Relaxed structures from a DFT study of the aqueous cleavage of the Al-N bond of Al(OH)2(H2O)-NHAl(OH)2(H2O) (a cluster model of AlN) by two HF; 3 further explicit waters, its parts already together

They can include metastable forms and fragments. Learned potentials proposed many of the starting structures.

The reactants' complex (2 Al, 2 F, 17 H, 1 N and 9 O atoms, singlet), relaxed in B3LYP-D4 in a continuum of water:
31
pbc="F F F"
O -3.01 0.789 -1.485
Al -1.407 0.574 -0.867
O -0.086 1.018 -1.949
O -1.18 1.524 0.667
N -1.229 -1.27 -0.437
Al -0.003 -1.856 0.905
O -0.863 -1.666 2.413
O 1.425 -0.727 0.88
O 0.57 -3.471 0.628
F 1.014 -0.675 -3.197
F 1.143 1.673 1.505
O 2.921 -0.41 -1.22
O 2.113 2.235 -0.861
O -2.428 0.475 2.666
H -3.292 1.667 -1.773
H 0.656 1.567 -1.597
H -0.221 1.644 1.024
H -1.736 1.194 1.457
H -0.999 -1.767 -1.307
H -0.456 -1.967 3.236
H 2.027 -0.69 0.059
H 1.161 -3.641 -0.118
H 2.359 -0.647 -1.988
H 1.322 0.24 1.196
H 1.828 2.171 0.087
H -2.156 -1.632 -0.177
H 2.86 0.571 -1.188
H 0.491 0.084 -2.658
H 2.426 3.141 -1.001
H -1.907 -0.378 2.636
H -3.344 0.229 2.463

The products' complex (2 Al, 2 F, 17 H, 1 N and 9 O atoms, singlet), relaxed in B3LYP-D4 in a continuum of water:
31
pbc="F F F"
O -1.214 4.083 -1.304
Al -1.129 2.474 -0.637
O -2.466 2.148 0.455
O -0.837 1.257 -1.863
N 0.378 2.382 0.593
Al 0.135 -1.725 0.241
O 1.434 -1.666 -1.204
O -1.16 -1.768 1.719
O 0.635 -3.395 0.548
F -1.116 -1.315 -0.891
F 0.872 -0.371 1.037
O -2.025 0.547 2.532
O 3.187 -3.564 -0.281
O 1.762 0.735 -2.258
H -0.64 4.306 -2.049
H -3.356 2.057 0.089
H 1.645 -0.779 -1.624
H -1.029 0.337 -1.594
H 0.206 2.882 1.471
H 2.27 -2.158 -1.03
H -1.907 -2.382 1.635
H -2.238 1.15 1.762
H -2.831 0.508 3.068
H 0.596 1.401 0.837
H 0.804 1.012 -2.184
H 0.271 -3.828 1.331
H 1.232 2.782 0.192
H 3.799 -3.281 0.415
H 2.308 -3.665 0.171
H 1.955 0.718 -3.207
H -1.54 -0.881 2.03

An intermediate (2 Al, 2 F, 17 H, 1 N and 9 O atoms, singlet), relaxed in B3LYP-D4 in a continuum of water:
31
pbc="F F F"
O -0.785 1.156 2.378
Al -0.407 1.468 0.702
O -0.528 3.11 0.123
O 1.337 1.056 0.37
N -1.483 0.265 -0.305
Al -0.867 -1.469 -0.909
O -0.179 -0.56 -2.525
O -1.532 -2.32 0.724
O 0.716 -2.196 -0.555
F -2.025 -2.317 -1.857
F 1.831 0.853 -2.029
O -0.386 -1.462 2.892
O 0.675 3.284 -2.387
O 2.014 -1.217 1.503
H -0.41 1.734 3.057
H -1.39 3.548 0.152
H 0.66 0.004 -2.389
H 1.604 0.974 -0.632
H -2.342 0.119 0.238
H -0.021 -1.121 -3.301
H -1.112 -2.019 1.603
H -0.579 -0.49 2.807
H 0.555 -1.516 2.62
H -1.787 0.777 -1.141
H 2.928 -1.533 1.558
H 1.58 -1.702 0.735
H 1.37 -2.087 -1.259
H 1.14 2.418 -2.357
H -2.493 -2.321 0.859
H 1.704 0.25 0.848
H 0.212 3.312 -1.519

An intermediate (2 Al, 2 F, 17 H, 1 N and 9 O atoms, singlet), relaxed in B3LYP-D4 in a continuum of water:
31
pbc="F F F"
O -1.825 0.722 1.274
Al -0.48 -0.155 2.047
O 1.03 0.785 2.049
O -1.02 -0.713 3.61
N -0.015 -1.472 0.769
Al 0.236 -0.947 -1.161
O 2.173 -1.313 -1.08
O 0.803 0.881 -0.61
O -1.678 -0.462 -1.097
F -0.051 -2.603 -1.716
F 0.312 -0.299 -2.833
O 3.268 -0.49 1.179
O -1.189 2.695 -0.617
O -1.745 1.373 -3.118
H -2.651 0.827 1.767
H 1.117 1.581 2.591
H 2.647 -1.031 -0.236
H -0.372 -1.105 4.21
H 0.832 -1.959 1.078
H 2.39 -2.248 -1.221
H 1.059 0.988 0.344
H 2.504 -0.034 1.618
H 3.501 -1.226 1.765
H -0.729 -2.206 0.75
H -2.273 1.294 -3.926
H -1.924 -0.019 -0.235
H -1.953 0.158 -1.813
H -1.561 2.109 0.082
H -1.619 2.414 -1.448
H -0.919 0.859 -3.273
H 0.128 1.599 -0.749

A reactant or product on its own (2 F, 8 H and 3 O atoms, singlet), relaxed in B3LYP-D4 in a continuum of water:
13
pbc="F F F"
F -1.061 0.461 -1.832
F 1.176 -1.763 0.826
O -0.725 1.978 -0.011
O 0.83 0.786 1.793
O 0.053 -1.92 -1.312
H -0.929 1.119 -1.035
H 1.012 -0.127 1.479
H -1.563 2.19 0.432
H 0.691 -1.839 -0.068
H 1.701 1.208 1.863
H -0.143 1.549 0.685
H -0.658 -2.582 -1.294
H -0.385 -1.06 -1.526
